Relaxed crystal structures

BaZn2Sb2 (Pnma), relaxed in r2SCAN:
{"group": "Pnma", "cell": {"a": 10.631, "b": 4.519, "c": 11.62}, "sites": [["Ba", "4c", 0.2455, 0.25, 0.3232], ["Zn", "4c", 0.0508, 0.25, 0.6201], ["Zn", "4c", 0.0992, 0.25, 0.0498], ["Sb", "4c", 0.4771, 0.25, 0.6604], ["Sb", "4c", 0.3507, 0.25, 0.0379]]}

KZn4TlSb4 (Pmc21), relaxed in r2SCAN:
{"group": "Pmc2_1", "cell": {"a": 4.255, "b": 11.901, "c": 10.712}, "sites": [["K", "2a", 0, 0.0668, 0.2455], ["Tl", "2b", 0.5, 0.4346, 0.7457], ["Zn", "2a", 0, 0.3842, 0.029], ["Zn", "2b", 0.5, 0.1193, 0.9657], ["Zn", "2a", 0, 0.7927, 0.1081], ["Zn", "2b", 0.5, 0.7116, 0.8888], ["Sb", "2a", 0, 0.4006, 0.4746], ["Sb", "2b", 0.5, 0.0958, 0.5234], ["Sb", "2a", 0, 0.7848, 0.3573], ["Sb", "2b", 0.5, 0.7099, 0.6378]]}

Cs2Zn3PbSb4 (C222), relaxed in r2SCAN:
{"group": "C222", "cell": {"a": 6.355, "b": 16.571, "c": 6.364}, "sites": [["Cs", "4k", 0.25, 0.25, 0.2637], ["Zn", "2a", 0, 0, 0], ["Zn", "2b", 0, 0.5, 0], ["Zn", "2c", 0.5, 0, 0.5], ["Pb", "2d", 0, 0, 0.5], ["Sb", "8l", 0.2326, 0.3969, 0.7693]]}

Cs2Zn3SnSb4 (P-6m2), relaxed in r2SCAN:
{"group": "P-6m2", "cell": {"a": 8.811, "c": 12.194}, "sites": [["Cs", "1a", 0, 0, 0], ["Cs", "3k", 0.5068, 0.4932, 0.5], ["Zn", "6n", 0.17, 0.83, 0.2216], ["Sn", "2i", "2/3", "1/3", 0.1251], ["Sb", "6n", 0.8297, 0.1703, 0.2409], ["Sb", "2h", "1/3", "2/3", 0.2664]]}

Ba4Zn4Pb3Sb4 (P-42m), relaxed in r2SCAN:
{"group": "P-42m", "cell": {"a": 6.389, "c": 12.258}, "sites": [["Ba", "4n", 0.2511, 0.2511, 0.2443], ["Zn", "1c", 0, 0, 0.5], ["Zn", "1b", 0.5, 0.5, 0.5], ["Zn", "2f", 0.5, 0, 0.5], ["Pb", "1d", 0.5, 0.5, 0], ["Pb", "2e", 0.5, 0, 0], ["Sb", "4n", 0.2499, 0.2499, 0.6285]]}

KZn4TlSb4 (I4), relaxed in r2SCAN:
{"group": "I4", "cell": {"a": 8.489, "c": 7.33}, "sites": [["K", "2a", 0, 0, 0.28], ["Tl", "2a", 0, 0, 0.7768], ["Zn", "8c", 0.1435, 0.3643, 0.1391], ["Sb", "8c", 0.1514, 0.6582, 0.0003]]}

RbZn4TlSb4 (I4), relaxed in r2SCAN:
{"group": "I4", "cell": {"a": 8.537, "c": 7.361}, "sites": [["Rb", "2a", 0, 0, 0.28], ["Tl", "2a", 0, 0, 0.776], ["Zn", "8c", 0.1459, 0.3655, 0.1343], ["Sb", "8c", 0.1485, 0.6586, -0.0039]]}

LiZnTlSb2 (Fmm2), relaxed in r2SCAN:
{"group": "Fmm2", "cell": {"a": 11.847, "b": 10.92, "c": 8.252}, "sites": [["Tl", "8b", 0.25, 0.25, 0.277], ["Zn", "8c", 0, 0.1623, 0.1254], ["Li", "8d", 0.1692, 0, 0.6122], ["Sb", "8d", 0.1234, 0, -0.0574], ["Sb", "8c", 0, 0.1351, 0.4397]]}

RbZn4TlSb4 (C2), no spin, relaxed in r2SCAN:
{"group": "I2", "cell": {"a": 8.495, "b": 7.417, "c": 8.531, "beta": 93.48}, "sites": [["Rb", "2a", 0, 0.28, 0], ["Tl", "2a", 0, 0.7749, 0], ["Zn", "4c", 0.3599, 0.1325, 0.154], ["Zn", "4c", 0.1399, 0.1379, 0.6288], ["Sb", "4c", 0.6543, -0.0037, 0.143], ["Sb", "4c", 0.1494, -0.007, 0.3392]]}

CsZn4TlSb4 (I4), relaxed in r2SCAN:
{"group": "I4", "cell": {"a": 8.627, "c": 7.37}, "sites": [["Cs", "2a", 0, 0, 0.28], ["Tl", "2a", 0, 0, 0.777], ["Zn", "8c", 0.1488, 0.3662, 0.1276], ["Sb", "8c", 0.1451, 0.6582, -0.0081]]}

KZn4TlSb4 (I222), relaxed in r2SCAN:
{"group": "I222", "cell": {"a": 8.877, "b": 8.495, "c": 7.711}, "sites": [["K", "2b", 0.5, 0, 0], ["Tl", "2d", 0, 0.5, 0], ["Zn", "8k", 0.1436, 0.1468, 0.166], ["Sb", "8k", 0.1565, 0.1697, 0.809]]}

RbZn4InSb4 (I4), relaxed in r2SCAN:
{"group": "I4", "cell": {"a": 8.471, "c": 7.395}, "sites": [["Rb", "2a", 0, 0, 0.28], ["In", "2a", 0, 0, 0.778], ["Zn", "8c", 0.151, 0.3673, 0.1289], ["Sb", "8c", 0.1446, 0.6616, -0.0124]]}

NaZn4TlSb4 (I4), relaxed in r2SCAN:
{"group": "I4", "cell": {"a": 8.36, "c": 7.393}, "sites": [["Na", "2a", 0, 0, 0.3], ["Tl", "2a", 0, 0, 0.8014], ["Zn", "8c", 0.1366, 0.3618, 0.174], ["Sb", "8c", 0.1583, 0.6568, 0.0285]]}
